Relaxed structures: P-3m1 HfTe2(0001) on P63mc CdBr2(0001) [4H polytype]

1 cell of HfTe2(0001) on 1 of CdBr2(0001), with [2-1-10] along [11-20]; the film is strained by +0.7% and +0.7% in the plane and −0.5% along its normal. The learned potential PET-MAD placed the film on the substrate, for up to three pairs of terminations. DFT then relaxed up to 6 Å on each side of the interface, with the rest of the substrate held and the rest of the film rigid, and the same atoms of each slab alone.

The interface (8 Br, 4 Cd, 2 Hf and 4 Te atoms), relaxed in r2SCAN+rVV10:
18
Lattice="3.99 0 0 -1.995 3.4554 0 0 0 50.4" pbc="T T F"
Br 0 2.3 7.462
Cd 1.996 1.148 9.023
Br 1.995 3.451 10.584
Br 1.995 1.152 13.726
Cd 0 2.304 15.297
Br 0 0 16.867
Br 0 2.304 20.032
Cd 1.995 1.152 21.603
Br 0 0 23.173
Br 1.995 1.149 26.304
Cd 0 2.301 27.866
Br -1.995 3.454 29.427
Te 2.004 1.166 32.695
Hf 0.011 2.317 34.432
Te 0.012 0.013 36.169
Te 2.013 1.154 39.456
Hf 0.018 2.297 41.191
Te 0.019 0 42.933

The strained slab of P-3m1 HfTe2(0001) alone (2 Hf and 4 Te atoms), relaxed in r2SCAN+rVV10:
6
Lattice="3.99 0 0 -1.995 3.4554 0 0 0 24" pbc="T T F"
Te 1.999 1.159 6.873
Hf 0.004 2.309 8.617
Te 0.004 0.007 10.353
Te 2.008 1.16 13.65
Hf 0.012 2.303 15.384
Te 0.013 0.006 17.127
